Relaxed structures from a DFT study of a Si dangling bond (backed by three Si, a centre of the Pb family) near the interface of SiO2 on Si(110)

They can include metastable forms and reference structures, such as a clean host or a free molecule. Learned potentials proposed many of the starting structures, and made any amorphous part.

A reaction's end (ClH5O73Si152), relaxed in r2SCAN:
231
Lattice="10.8886 0 0 0 11.5491 0 -0.1241 0.8352 31.0585" pbc="T T T"
Si 1.526 4.099 0.53
Si 1.506 0.317 0.605
Si 7.933 2.16 0.624
Si 7.97 6.084 0.638
Si 2.871 6.048 0.675
Si 1.441 7.901 0.671
Si 2.731 9.87 0.697
Si 6.636 0.21 0.833
Si 2.91 2.202 0.761
Si 6.68 4.136 0.843
Si 8.078 9.929 0.804
Si 6.698 8.037 0.859
Si 9.512 2.2 2.426
Si 0.038 4.116 2.431
Si 9.53 6.041 2.446
Si 0.022 0.298 2.487
Si 0.005 7.958 2.551
Si 9.553 9.909 2.615
Si 4.076 6.042 2.693
Si 4.001 9.884 2.686
Si 5.352 0.25 2.759
Si 4.057 2.208 2.781
Si 5.406 4.12 2.775
Si 5.39 7.994 2.772
Si 8.193 2.195 4.442
Si 1.303 0.281 4.499
Si 1.296 4.126 4.469
Si 8.196 6.041 4.451
Si 1.308 7.963 4.529
Si 8.19 9.899 4.549
Si 6.826 0.27 4.569
Si 2.644 2.205 4.61
Si 6.844 4.12 4.588
Si 2.663 6.043 4.553
Si 6.837 7.97 4.594
Si 2.645 9.897 4.573
Si -0.025 0.273 6.447
Si 9.508 2.194 6.41
Si 10.858 4.125 6.42
Si 9.505 6.049 6.42
Si 5.434 0.275 6.47
Si 4.067 2.201 6.481
Si 5.442 4.121 6.48
Si 4.068 6.041 6.454
Si -0.024 7.967 6.466
Si 5.434 7.968 6.485
Si 4.065 9.897 6.462
Si 9.515 9.895 6.482
Si 8.146 2.196 8.344
Si 1.346 4.122 8.349
Si 1.353 0.27 8.369
Si 6.785 0.271 8.392
Si 2.71 2.198 8.392
Si 6.788 4.121 8.4
Si 2.715 6.043 8.38
Si 8.141 6.049 8.35
Si 1.356 7.968 8.382
Si 6.779 7.97 8.414
Si 2.716 9.895 8.396
Si 8.142 9.893 8.393
Si 4.066 2.195 10.309
Si 9.513 2.193 10.267
Si -0.02 4.124 10.274
Si 5.428 4.12 10.319
Si 4.07 6.045 10.309
Si 9.512 6.051 10.268
Si -0.005 7.969 10.309
Si 5.429 7.971 10.344
Si 4.068 9.894 10.331
Si 9.519 9.889 10.302
Si -0.014 11.816 10.295
Si 5.427 11.819 10.312
Si 2.687 2.194 12.208
Si 8.153 2.19 12.193
Si 1.338 4.128 12.205
Si 6.8 4.123 12.229
Si 2.708 6.046 12.226
Si 8.158 6.052 12.197
Si 1.35 7.972 12.249
Si 8.17 9.889 12.229
Si 1.338 11.81 12.232
Si 6.801 11.805 12.219
Si 6.794 7.979 12.271
Si 2.708 9.896 12.26
Si 4.086 2.18 14.086
Si 9.535 2.186 14.096
Si -0.014 4.119 14.135
Si 5.424 4.113 14.141
Si 4.086 6.063 14.137
Si 9.517 6.06 14.113
Si 5.429 11.813 14.129
Si 0 7.97 14.186
Si 5.42 7.988 14.203
Si 4.043 9.899 14.214
Si 9.514 9.878 14.164
Si -0.011 11.808 14.169
Si 2.778 2.158 16.013
Si 8.224 2.192 16.025
Si 1.466 4.103 15.977
Si 6.819 4.101 16.031
Si 2.721 6.062 16.04
Si 8.089 6.066 15.974
Si 8.089 9.878 16.041
Si 6.814 11.831 16.024
Si 1.333 11.841 16.118
Si 1.304 7.964 16.165
Si 6.693 7.978 16.192
Si 2.678 9.891 16.171
Si 9.502 5.949 17.805
Si 4.229 2.164 17.865
Si 9.638 2.327 17.934
Si 0.164 4.2 17.873
Si 5.493 4.126 17.977
Si 4.018 5.961 17.99
Si 10.694 7.968 18.028
Si 9.412 9.954 17.953
Si -0.059 11.812 18.048
Si 5.494 11.752 17.959
Si 5.268 7.923 18.172
Si 3.98 9.966 18.167
O 8.592 2.759 19.14
O 8.58 5.517 19.113
O 0.905 4.397 19.344
O 3.098 5.863 19.349
O 6.437 11.702 19.307
O 6.37 4.124 19.382
O 8.534 10.085 19.353
O 0.777 11.548 19.437
O 3.101 10.286 19.536
Cl 3.047 2.143 19.568
O 6.079 7.656 19.601
Si 7.955 4.141 19.707
Si 1.876 5.326 20.255
Si 0.292 7.942 20.325
Si 7.427 10.844 20.251
Si 1.756 10.668 20.381
O 1.06 6.599 20.824
O 1.074 9.271 20.821
H 9.843 7.957 20.948
Si 6.093 8.182 21.125
O 6.644 9.704 21.093
O 8.287 4.14 21.263
O 8.069 11.893 21.3
O 2.419 4.515 21.532
O 1.972 11.496 21.743
O 4.61 8.218 21.792
O 6.967 7.207 22.099
O 4.912 4.014 22.377
O 3.09 2.121 22.524
Si 3.321 3.719 22.585
Si 8.719 4.611 22.726
Si 7.665 0.848 22.785
O 6.574 2.033 22.765
O 9.18 6.173 22.801
Si 2.06 0.974 22.989
O 9.954 3.728 23.25
Si 8.092 7.281 23.282
O 0.664 1.668 23.425
Si 6.06 3.433 23.378
Si 4.431 8.332 23.401
O 8.398 8.879 23.444
O 8.985 1.299 23.572
O 7.352 4.389 23.589
O 6.983 11.178 23.564
O 3.179 9.26 23.776
Si 10.182 2.294 23.97
O 4.133 6.856 24.019
O 5.803 8.933 24.034
O 2.926 4.126 24.113
Si 7.207 9.727 24.193
O 2.619 11.742 24.293
H 0.341 9.131 24.641
O 0.747 10.001 24.64
O 5.337 3.283 24.833
O 7.832 6.857 24.846
Si 2.341 10.222 24.777
Si 3.904 3.82 25.378
O 10.118 2.531 25.578
Si 3.633 6.699 25.557
O 2.028 6.961 25.654
O 7.576 9.939 25.752
O 10.305 7.156 25.909
O 9.079 4.886 26.129
O 4.037 5.245 26.147
Si 8.821 6.481 26.076
H 6.688 0.732 26.29
O 3.267 2.689 26.323
O 2.833 9.99 26.308
O 4.396 7.857 26.376
Si 9.46 3.438 26.745
Si 0.818 7.021 26.721
Si 6.76 10.907 26.782
O 5.283 10.314 26.959
Si 4.07 9.282 27.072
O 8.119 2.8 27.404
O 8.151 7.043 27.432
O 1.372 1.291 27.574
Si 2.647 2.264 27.739
O 0.884 5.726 27.657
O 1.014 8.275 27.707
O 10.469 3.57 28.01
O 7.47 10.864 28.235
O 9.86 12.017 28.341
O 2.17 3.604 28.523
O 9.681 9.414 28.496
O 3.736 1.464 28.635
Si 0.791 4.445 28.613
O 3.862 8.901 28.634
O 7.374 4.954 28.707
Si 0.536 12.11 28.746
O 5.921 2.838 28.848
Si 7.443 3.355 28.768
Si 7.423 6.553 28.782
O 5.916 7.148 28.862
Si 0.353 9.167 28.86
O 1.108 10.601 28.921
Si 8.927 10.797 28.88
Si 4.765 7.994 29.632
Si 4.806 2.047 29.695
O 8.297 2.909 30.086
O 8.303 6.981 30.088
O 0.667 1.323 30.173
O 0.553 4.87 30.156
O 0.463 8.504 30.328
O 3.769 6.991 30.428
O 5.536 0.885 30.548
O 8.856 10.88 30.488
H 3.547 10.704 30.613
O 4.014 3.03 30.707
O 5.518 8.995 30.651
H 5.598 5.032 30.77

A reaction's end (ClH6O73Si152, net moment 1 μB), relaxed in HSE06:
232
Lattice="10.8886 0 0 0 11.5491 0 -0.1241 0.8352 31.0585" pbc="T T T"
Si 1.527 4.095 0.546
Si 1.512 0.314 0.636
Si 7.933 2.167 0.653
Si 2.871 6.048 0.69
Si 7.967 6.087 0.656
Si 1.443 7.901 0.692
Si 2.733 9.868 0.73
Si 2.911 2.202 0.785
Si 8.065 9.934 0.817
Si 6.63 0.22 0.855
Si 6.681 4.14 0.87
Si 6.692 8.037 0.877
Si 9.512 2.203 2.449
Si 0.035 4.119 2.443
Si 0.018 0.299 2.506
Si 9.528 6.043 2.46
Si 0.001 7.96 2.564
Si 9.55 9.91 2.622
Si 4.076 6.043 2.707
Si 4.002 9.886 2.712
Si 5.35 0.253 2.781
Si 4.062 2.212 2.798
Si 5.407 4.125 2.798
Si 5.386 7.995 2.789
Si 1.302 0.283 4.512
Si 8.193 2.198 4.458
Si 1.294 4.13 4.477
Si 8.196 6.044 4.46
Si 1.306 7.966 4.537
Si 6.829 0.272 4.582
Si 2.64 2.209 4.616
Si 6.846 4.124 4.605
Si 2.659 6.046 4.562
Si 6.838 7.971 4.605
Si 2.642 9.899 4.59
Si 8.189 9.9 4.555
Si 9.51 2.198 6.419
Si 10.857 4.129 6.425
Si 9.507 6.053 6.424
Si -0.027 0.276 6.455
Si 5.433 0.278 6.477
Si 4.067 2.204 6.479
Si 5.44 4.125 6.488
Si 4.067 6.044 6.458
Si -0.025 7.97 6.472
Si 5.432 7.971 6.491
Si 4.066 9.9 6.471
Si 9.516 9.898 6.485
Si 8.145 2.2 8.347
Si 1.347 4.125 8.348
Si 8.14 6.054 8.347
Si 1.354 0.274 8.372
Si 6.786 0.275 8.395
Si 2.709 2.202 8.382
Si 6.789 4.125 8.402
Si 2.714 6.047 8.381
Si 1.357 7.972 8.382
Si 6.778 7.974 8.415
Si 2.716 9.899 8.4
Si 8.14 9.897 8.39
Si 4.069 2.2 10.288
Si 9.511 2.197 10.266
Si -0.023 4.128 10.268
Si 5.43 4.124 10.316
Si 4.073 6.048 10.304
Si 9.511 6.056 10.259
Si -0.006 7.974 10.304
Si 5.429 7.976 10.343
Si 4.072 9.9 10.329
Si 9.518 9.893 10.294
Si -0.017 11.82 10.292
Si 5.429 11.824 10.312
Si 2.686 2.198 12.173
Si 8.151 2.195 12.19
Si 1.337 4.13 12.194
Si 6.798 4.128 12.227
Si 2.707 6.048 12.213
Si 8.157 6.056 12.183
Si 1.361 7.977 12.232
Si 8.17 9.894 12.218
Si 1.337 11.816 12.223
Si 6.8 11.81 12.221
Si 6.797 7.983 12.264
Si 2.71 9.905 12.25
Si 4.075 2.183 14.049
Si 9.533 2.19 14.09
Si -0.014 4.124 14.124
Si 5.417 4.115 14.134
Si 4.086 6.067 14.12
Si 9.53 6.074 14.084
Si 9.527 9.875 14.139
Si 5.424 11.821 14.129
Si 0.013 7.976 14.161
Si 5.414 7.993 14.188
Si 4.043 9.905 14.2
Si -0.01 11.813 14.161
Si 8.095 6.089 15.928
Si 2.77 2.16 15.965
Si 8.214 2.195 16.013
Si 1.473 4.112 15.96
Si 6.837 4.125 16.005
Si 2.72 6.073 16.02
Si 8.089 9.864 15.999
Si 6.819 11.818 16.018
Si 1.299 7.969 16.15
Si 1.335 11.841 16.109
Si 6.68 7.982 16.175
Si 2.674 9.892 16.151
Si 4.421 2.178 17.58
Si 0.154 4.222 17.842
Si 9.492 5.962 17.763
Si 9.643 2.334 17.908
Si 5.521 4.159 17.944
Si 9.39 9.947 17.918
Si 5.498 11.726 17.949
Si 4.013 5.964 17.97
Si 10.69 7.972 18.018
Si 10.807 11.797 18.02
Si 5.253 7.931 18.166
Si 3.952 9.972 18.156
O 8.614 2.766 19.124
O 8.572 5.517 19.065
O 0.847 4.465 19.334
O 3.095 5.837 19.326
O 8.515 10.1 19.315
O 6.408 11.696 19.314
O 6.379 4.115 19.353
O 0.68 11.472 19.442
O 3.056 10.305 19.511
Cl 2.557 2.126 19.553
O 6.057 7.664 19.596
Si 7.963 4.145 19.674
Si 1.87 5.341 20.24
Si 7.42 10.842 20.235
H 1.482 2.236 20.275
Si 0.291 7.934 20.319
Si 1.717 10.65 20.375
O 1.088 6.616 20.83
O 1.075 9.249 20.838
H 9.84 7.934 20.936
Si 6.096 8.182 21.121
O 6.659 9.695 21.081
O 8.294 4.158 21.229
O 8.061 11.888 21.287
O 2.402 4.497 21.505
O 1.916 11.498 21.732
O 4.619 8.225 21.799
O 6.969 7.209 22.096
O 4.888 3.98 22.352
O 3.047 2.111 22.506
Si 3.298 3.705 22.568
Si 8.699 4.608 22.703
Si 7.654 0.833 22.773
O 6.566 2.018 22.759
O 9.168 6.163 22.799
Si 2.028 0.961 22.987
O 9.917 3.709 23.236
Si 8.087 7.274 23.285
O 0.637 1.664 23.425
Si 6.04 3.418 23.356
Si 4.437 8.335 23.404
O 8.399 8.867 23.447
O 7.322 4.388 23.546
O 6.971 11.16 23.544
O 8.968 1.278 23.57
O 3.199 9.278 23.776
Si 10.152 2.285 23.971
O 4.111 6.866 24.019
O 5.813 8.914 24.041
O 2.915 4.116 24.094
Si 7.211 9.719 24.188
O 2.602 11.74 24.285
H 0.367 9.111 24.639
O 0.762 9.981 24.652
O 5.322 3.277 24.81
O 7.839 6.849 24.849
Si 2.352 10.22 24.782
Si 3.893 3.815 25.36
O 10.087 2.532 25.575
Si 3.619 6.698 25.556
O 2.017 6.955 25.67
O 7.587 9.953 25.738
O 10.299 7.144 25.934
O 9.063 4.882 26.14
O 4.027 5.239 26.123
Si 8.814 6.476 26.09
H 6.67 0.731 26.283
O 3.258 2.69 26.312
O 2.86 9.997 26.306
O 4.385 7.845 26.382
Si 0.813 7.025 26.743
Si 9.455 3.44 26.756
Si 6.77 10.907 26.776
O 5.308 10.288 26.966
Si 4.083 9.274 27.076
O 8.128 2.804 27.439
O 8.14 7.037 27.443
O 1.39 1.29 27.602
Si 2.658 2.273 27.74
O 0.889 5.746 27.693
O 1.008 8.287 27.714
O 10.485 3.58 27.998
O 7.496 10.879 28.217
O 9.881 12.02 28.372
O 2.179 3.616 28.511
O 9.691 9.423 28.525
O 3.761 1.49 28.629
Si 0.801 4.448 28.621
O 3.876 8.896 28.638
O 7.385 4.959 28.734
Si 7.455 3.364 28.802
Si 7.422 6.555 28.8
Si 0.556 12.108 28.773
O 5.935 2.853 28.886
O 5.914 7.139 28.881
Si 0.361 9.173 28.878
O 1.122 10.6 28.941
Si 8.935 10.806 28.893
Si 4.766 7.99 29.647
Si 4.809 2.062 29.713
O 8.305 2.925 30.121
O 8.294 6.987 30.107
O 0.689 1.313 30.2
O 0.567 4.85 30.168
O 0.479 8.509 30.342
O 3.762 6.999 30.442
O 8.825 10.887 30.495
O 5.529 0.902 30.572
H 3.55 10.704 30.647
O 4 3.034 30.718
O 5.518 8.986 30.666
H 5.596 5.029 30.798

A reaction's end (ClH6O73Si152, net moment 1 μB), relaxed in HSE06:
232
Lattice="10.8886 0 0 0 11.5491 0 -0.1241 0.8352 31.0585" pbc="T T T"
Si 1.537 4.094 0.549
Si 1.525 0.315 0.643
Si 7.945 2.167 0.654
Si 2.88 6.048 0.69
Si 7.974 6.086 0.659
Si 1.453 7.901 0.696
Si 2.744 9.867 0.737
Si 2.925 2.202 0.793
Si 8.076 9.931 0.822
Si 6.643 0.219 0.86
Si 6.69 4.137 0.875
Si 6.699 8.036 0.878
Si 0.046 4.114 2.45
Si 0.029 0.295 2.511
Si 9.522 2.199 2.456
Si 9.536 6.037 2.465
Si 0.009 7.955 2.569
Si 9.559 9.906 2.628
Si 4.085 6.037 2.71
Si 4.013 9.881 2.718
Si 5.362 0.249 2.787
Si 4.073 2.207 2.809
Si 5.418 4.119 2.805
Si 5.396 7.989 2.794
Si 1.311 0.276 4.518
Si 8.203 2.191 4.468
Si 1.303 4.121 4.487
Si 8.207 6.036 4.468
Si 1.316 7.958 4.543
Si 6.839 0.264 4.59
Si 2.651 2.201 4.629
Si 6.855 4.116 4.615
Si 2.67 6.037 4.568
Si 6.847 7.963 4.61
Si 2.651 9.891 4.597
Si 8.199 9.892 4.562
Si 9.518 2.187 6.433
Si -0.023 4.117 6.437
Si 9.515 6.041 6.434
Si -0.018 0.265 6.461
Si 5.442 0.267 6.484
Si 4.076 2.193 6.496
Si 5.45 4.113 6.5
Si 4.076 6.032 6.466
Si -0.016 7.958 6.478
Si 5.442 7.959 6.498
Si 4.076 9.888 6.478
Si 9.524 9.886 6.494
Si 1.363 0.259 8.376
Si 6.793 0.261 8.404
Si 2.718 2.188 8.403
Si 8.153 2.186 8.365
Si 1.355 4.11 8.363
Si 6.796 4.11 8.418
Si 2.723 6.031 8.39
Si 8.15 6.037 8.36
Si 1.366 7.957 8.389
Si 6.788 7.958 8.424
Si 2.725 9.883 8.406
Si 8.148 9.882 8.4
Si 4.074 2.184 10.318
Si 9.521 2.18 10.288
Si -0.01 4.108 10.287
Si 5.439 4.106 10.336
Si 4.077 6.029 10.317
Si 9.526 6.036 10.271
Si 0.002 7.956 10.311
Si 4.079 9.878 10.336
Si 9.525 9.876 10.307
Si -0.007 11.803 10.295
Si 5.432 11.807 10.318
Si 5.437 7.954 10.351
Si 2.694 2.181 12.214
Si 8.164 2.175 12.22
Si 1.34 4.109 12.223
Si 6.813 4.111 12.244
Si 2.711 6.025 12.228
Si 8.176 6.031 12.195
Si 1.357 7.954 12.245
Si 8.168 9.877 12.228
Si 1.351 11.793 12.221
Si 6.806 11.797 12.22
Si 6.81 7.95 12.269
Si 2.717 9.876 12.258
Si 4.102 2.185 14.084
Si 9.538 2.161 14.133
Si 4.077 6.033 14.143
Si 9.525 6.038 14.115
Si 0.005 11.791 14.15
Si 5.428 11.802 14.12
Si -0.015 4.094 14.156
Si 5.448 4.105 14.162
Si 5.434 7.946 14.193
Si -0.009 7.962 14.168
Si 4.083 9.864 14.186
Si 9.516 9.868 14.154
Si 2.817 2.189 16.021
Si 1.409 4.078 16.039
Si 8.102 6.028 15.975
Si 2.658 6.054 16.013
Si 8.075 9.844 16.02
Si 1.455 11.818 16.011
Si 6.807 11.8 16.009
Si 8.233 2.129 16.072
Si 6.828 4.064 16.072
Si 1.303 7.98 16.128
Si 2.741 9.857 16.134
Si 6.697 7.937 16.184
Si 9.495 5.978 17.823
Si 4.264 2.197 17.889
Si 3.944 6.011 17.944
Si 9.423 9.94 17.903
Si 0.073 11.69 17.872
Si 0.104 4.147 17.971
Si 5.439 4.223 17.988
Si 10.721 7.969 17.996
Si 5.509 11.768 17.952
Si 9.452 2.371 18.118
Si 4.009 9.977 18.149
Si 5.261 7.928 18.155
O 8.173 3.14 18.841
O 8.508 5.789 19.142
H 9.681 1.364 19.226
O 3.041 5.903 19.311
O 8.609 10.16 19.323
O 0.845 11.495 19.301
O 6.465 11.697 19.286
O 0.893 4.385 19.402
O 6.179 4.518 19.447
O 3.148 10.275 19.532
Cl 3.042 2.143 19.551
O 6.05 7.669 19.59
Si 7.778 4.445 19.682
Si 7.469 10.858 20.226
Si 1.865 5.352 20.263
Si 0.294 7.962 20.301
Si 1.783 10.667 20.33
O 1.039 6.618 20.823
O 1.094 9.283 20.782
H 9.845 8.002 20.916
O 6.712 9.693 21.05
Si 6.117 8.193 21.11
O 8.271 4.228 21.184
O 8.072 11.912 21.292
O 2.445 4.57 21.538
O 1.926 11.53 21.68
O 4.648 8.251 21.8
O 6.99 7.218 22.087
O 4.903 3.99 22.37
O 3.036 2.142 22.485
Si 3.311 3.727 22.578
Si 8.699 4.626 22.673
Si 7.656 0.838 22.781
O 6.574 2.027 22.769
O 9.186 6.174 22.799
Si 2.022 0.982 22.947
O 9.904 3.694 23.178
Si 8.105 7.286 23.282
O 0.63 1.662 23.406
Si 6.054 3.428 23.368
Si 4.457 8.343 23.405
O 8.414 8.88 23.444
O 7.336 4.401 23.536
O 6.965 11.158 23.533
O 8.964 1.272 23.594
O 3.219 9.289 23.769
Si 10.151 2.292 23.95
O 4.121 6.874 24.015
O 2.933 4.116 24.112
O 5.832 8.911 24.053
Si 7.224 9.726 24.189
O 2.604 11.752 24.241
H 0.392 9.109 24.647
O 0.78 9.984 24.641
O 5.348 3.291 24.828
O 7.854 6.865 24.846
Si 2.368 10.239 24.764
Si 3.914 3.824 25.373
O 10.1 2.565 25.553
Si 3.629 6.707 25.553
O 2.025 6.957 25.669
O 7.607 9.971 25.736
O 10.31 7.154 25.945
O 9.065 4.896 26.141
O 4.045 5.254 26.129
Si 8.823 6.49 26.092
H 6.684 0.743 26.29
O 3.286 2.699 26.329
O 2.881 10.027 26.291
O 4.389 7.861 26.375
Si 9.468 3.454 26.747
Si 0.827 7.034 26.747
Si 6.786 10.918 26.777
O 5.327 10.295 26.967
Si 4.093 9.291 27.069
O 8.147 2.811 27.438
O 8.143 7.047 27.444
O 1.403 1.3 27.608
O 0.905 5.762 27.707
O 1.029 8.302 27.711
Si 2.673 2.281 27.75
O 10.502 3.592 27.986
O 7.513 10.885 28.219
O 9.895 12.026 28.38
O 2.193 3.624 28.519
O 9.708 9.429 28.527
O 3.77 1.492 28.642
Si 0.813 4.456 28.623
O 3.887 8.909 28.632
O 7.39 4.962 28.732
Si 7.47 3.367 28.802
Si 7.426 6.558 28.8
Si 0.571 12.116 28.779
O 5.952 2.848 28.89
O 5.917 7.143 28.881
Si 0.379 9.18 28.879
O 1.138 10.609 28.947
Si 8.95 10.81 28.897
Si 4.771 7.999 29.642
Si 4.824 2.063 29.721
O 8.319 2.932 30.123
O 8.298 6.986 30.109
O 0.703 1.319 30.207
O 0.573 4.847 30.174
O 0.496 8.513 30.342
O 3.765 7.009 30.439
O 8.836 10.886 30.5
O 5.541 0.899 30.579
O 4.018 3.034 30.73
O 5.527 8.988 30.667
H 3.561 10.701 30.655
H 5.604 5.029 30.805

A reaction's end (ClH5O73Si152), relaxed in HSE06:
231
Lattice="10.8886 0 0 0 11.5491 0 -0.1241 0.8352 31.0585" pbc="T T T"
Si 1.527 4.095 0.546
Si 1.512 0.314 0.638
Si 7.933 2.166 0.653
Si 2.871 6.048 0.689
Si 7.966 6.086 0.655
Si 1.443 7.9 0.693
Si 2.733 9.867 0.732
Si 2.912 2.201 0.788
Si 8.065 9.932 0.819
Si 6.63 0.219 0.856
Si 6.68 4.138 0.87
Si 6.691 8.037 0.876
Si 9.512 2.202 2.449
Si 0.035 4.118 2.444
Si 0.018 0.298 2.507
Si 9.527 6.041 2.461
Si 0 7.959 2.566
Si 9.549 9.909 2.624
Si 4.075 6.041 2.708
Si 4.002 9.884 2.713
Si 5.349 0.252 2.782
Si 4.061 2.21 2.803
Si 5.407 4.123 2.798
Si 5.386 7.993 2.79
Si 1.302 0.282 4.513
Si 8.193 2.196 4.458
Si 1.294 4.128 4.479
Si 8.196 6.042 4.462
Si 1.306 7.964 4.539
Si 6.829 0.271 4.583
Si 2.64 2.207 4.622
Si 6.846 4.122 4.606
Si 2.659 6.044 4.563
Si 6.838 7.97 4.606
Si 2.642 9.897 4.592
Si 8.189 9.899 4.557
Si 9.509 2.196 6.42
Si 10.857 4.126 6.426
Si 9.506 6.05 6.427
Si 5.432 0.276 6.478
Si 10.862 0.274 6.456
Si 4.067 2.203 6.488
Si 5.439 4.122 6.489
Si 4.067 6.042 6.459
Si -0.026 7.968 6.473
Si 5.432 7.969 6.493
Si 4.066 9.898 6.472
Si 9.515 9.896 6.488
Si 8.144 2.197 8.348
Si 1.347 4.123 8.35
Si 1.354 0.271 8.372
Si 6.784 0.272 8.396
Si 2.709 2.199 8.394
Si 6.787 4.122 8.403
Si 2.714 6.044 8.382
Si 8.14 6.051 8.352
Si 1.357 7.969 8.384
Si 6.779 7.971 8.417
Si 2.716 9.896 8.401
Si 8.14 9.895 8.394
Si 4.067 2.196 10.307
Si 9.514 2.194 10.264
Si -0.02 4.126 10.27
Si 5.427 4.122 10.317
Si 4.071 6.047 10.307
Si 9.512 6.053 10.264
Si -0.006 7.971 10.306
Si 5.429 7.972 10.344
Si 4.069 9.895 10.331
Si 9.519 9.89 10.299
Si -0.015 11.817 10.292
Si 5.426 11.82 10.311
Si 2.684 2.195 12.201
Si 8.152 2.192 12.186
Si 1.339 4.13 12.197
Si 6.801 4.125 12.22
Si 2.707 6.048 12.219
Si 8.158 6.053 12.189
Si 1.351 7.973 12.241
Si 8.17 9.89 12.222
Si 1.339 11.81 12.223
Si 6.803 11.806 12.213
Si 6.796 7.98 12.266
Si 2.708 9.897 12.255
Si 4.088 2.18 14.072
Si 9.537 2.187 14.082
Si -0.014 4.121 14.122
Si 5.421 4.115 14.125
Si 4.088 6.066 14.125
Si 9.519 6.063 14.099
Si 5.429 11.814 14.118
Si 0.001 7.971 14.173
Si 5.422 7.99 14.195
Si 4.045 9.899 14.204
Si 9.516 9.878 14.153
Si -0.011 11.809 14.154
Si 2.781 2.158 15.996
Si 8.226 2.193 16.007
Si 1.473 4.105 15.955
Si 6.824 4.101 16.004
Si 2.722 6.065 16.024
Si 8.088 6.068 15.954
Si 8.088 9.879 16.026
Si 6.816 11.833 16.008
Si 1.303 7.965 16.149
Si 1.336 11.842 16.095
Si 6.693 7.98 16.183
Si 2.676 9.892 16.154
Si 4.236 2.164 17.843
Si 0.171 4.205 17.849
Si 9.504 5.948 17.779
Si 9.646 2.333 17.909
Si 5.503 4.122 17.947
Si 9.412 9.962 17.936
Si 5.495 11.748 17.94
Si 4.027 5.955 17.969
Si 10.686 7.97 18.004
Si -0.055 11.817 18.02
Si 3.975 9.969 18.149
Si 5.263 7.924 18.162
O 8.612 2.761 19.12
O 8.589 5.511 19.085
O 6.385 4.116 19.343
O 0.914 4.402 19.316
O 3.116 5.841 19.329
O 8.544 10.105 19.337
O 6.432 11.688 19.288
O 0.785 11.56 19.405
Cl 3.066 2.148 19.544
O 3.098 10.295 19.515
O 6.061 7.66 19.595
Si 7.965 4.138 19.68
Si 1.886 5.324 20.23
Si 7.428 10.845 20.235
Si 0.297 7.941 20.297
Si 1.751 10.675 20.354
O 1.084 6.608 20.783
O 1.069 9.278 20.778
H 9.859 7.941 20.938
Si 6.097 8.183 21.12
O 6.658 9.697 21.072
O 8.285 4.142 21.236
O 8.052 11.896 21.29
O 2.412 4.52 21.518
O 1.943 11.494 21.725
O 4.622 8.225 21.798
O 6.972 7.211 22.093
O 4.89 3.986 22.363
O 3.041 2.122 22.497
Si 3.298 3.711 22.57
Si 8.699 4.601 22.706
Si 7.649 0.834 22.779
O 6.559 2.016 22.77
O 9.167 6.158 22.793
Si 2.027 0.968 22.973
O 9.919 3.708 23.241
Si 8.09 7.271 23.282
O 0.633 1.652 23.425
Si 6.04 3.419 23.365
Si 4.44 8.334 23.404
O 8.402 8.865 23.446
O 6.972 11.155 23.545
O 8.962 1.28 23.576
O 7.325 4.386 23.555
O 3.204 9.28 23.774
Si 10.154 2.281 23.97
O 4.11 6.867 24.019
O 5.818 8.909 24.042
O 2.916 4.114 24.1
Si 7.214 9.715 24.188
O 2.606 11.748 24.273
H 0.374 9.115 24.645
O 0.767 9.987 24.644
O 5.324 3.28 24.821
O 7.843 6.848 24.847
Si 2.357 10.23 24.774
Si 3.892 3.816 25.365
O 10.089 2.53 25.576
Si 3.618 6.699 25.556
O 2.016 6.956 25.67
O 7.59 9.948 25.74
O 10.3 7.144 25.938
O 9.064 4.881 26.142
O 4.026 5.242 26.127
Si 8.815 6.475 26.09
H 6.677 0.729 26.281
O 3.26 2.692 26.32
O 2.862 10.005 26.301
O 4.383 7.848 26.38
Si 0.814 7.025 26.744
Si 9.457 3.438 26.754
Si 6.773 10.905 26.774
O 5.31 10.29 26.965
Si 4.082 9.278 27.073
O 8.129 2.804 27.439
O 8.138 7.035 27.442
O 1.389 1.29 27.606
Si 2.658 2.273 27.745
O 0.891 5.746 27.695
O 1.01 8.287 27.716
O 10.485 3.58 27.999
O 7.496 10.876 28.217
O 9.881 12.018 28.375
O 2.178 3.614 28.519
O 9.691 9.422 28.527
O 3.759 1.488 28.635
Si 0.8 4.448 28.622
O 3.877 8.901 28.635
O 7.381 4.958 28.735
Si 7.456 3.363 28.802
Si 7.42 6.554 28.799
Si 0.555 12.108 28.775
O 5.936 2.849 28.888
O 5.912 7.141 28.881
Si 0.362 9.172 28.88
O 1.121 10.6 28.945
Si 8.935 10.804 28.894
Si 4.764 7.993 29.644
Si 4.81 2.061 29.716
O 8.305 2.925 30.122
O 8.293 6.985 30.107
O 0.687 1.312 30.203
O 0.564 4.851 30.171
O 0.479 8.509 30.344
O 3.76 7.002 30.44
O 8.824 10.886 30.497
O 5.529 0.899 30.575
H 3.55 10.702 30.65
O 4.003 3.032 30.724
O 5.517 8.986 30.667
H 5.594 5.029 30.8
